Relaxed structures: Pbcn BiVO4(010) on Pbca HfO2(010)

1 cell of BiVO4(010) on 1 of HfO2(010), with [100] along [100]; the film is strained by +0.5% and −0.8% in the plane and +0.1% along its normal. The learned potential PET-MAD placed the film on the substrate, for up to three pairs of terminations. DFT then relaxed up to 6 Å on each side of the interface, with the rest of the substrate held and the rest of the film rigid, and the same atoms of each slab alone.

The strained slab of Pbcn BiVO4(010) alone (8 Bi, 32 O and 8 V atoms), relaxed in r2SCAN+rVV10:
48
Lattice="5.037 0 0 0 5.2138 0 0 0 35.84" pbc="T T F"
O 4.873 0.072 6.713
O 1.363 3.056 6.694
Bi 3.169 1.555 7.665
V 0.627 4.173 7.656
O 1.931 5.065 8.545
O 4.403 3.274 8.591
O 4.356 0.711 9.401
O 1.955 2.427 9.408
V 0.628 1.583 10.232
Bi 3.153 4.174 10.373
O 1.355 0.49 11.272
O 4.933 2.665 11.283
O 2.346 3.16 12.628
O 3.942 5.203 12.63
Bi 0.629 1.571 13.518
V 3.146 4.18 13.705
O 4.419 3.283 14.551
O 1.88 5.085 14.556
O 4.418 0.676 15.342
O 1.881 2.477 15.332
V 3.146 1.577 16.185
Bi 0.627 4.184 16.372
O 2.346 0.554 17.258
O 3.942 2.597 17.264
O 1.43 3.161 18.598
O 4.869 5.202 18.598
Bi 3.142 1.581 19.484
V 0.628 4.181 19.674
O 4.393 3.279 20.517
O 1.893 5.081 20.525
O 4.391 0.675 21.31
O 1.895 2.474 21.301
V 0.627 1.573 22.153
Bi 3.147 4.181 22.342
O 1.427 0.555 23.23
O 4.87 2.599 23.229
O 3.877 0.051 24.576
O 2.41 3.092 24.571
Bi 0.633 1.573 25.484
V 3.147 4.175 25.617
O 4.462 3.321 26.446
O 1.843 5.044 26.452
O 4.435 0.681 27.307
O 1.879 2.474 27.279
V 3.147 1.579 28.206
Bi 0.634 4.184 28.198
O 2.37 0.476 29.163
O 3.902 2.698 29.161
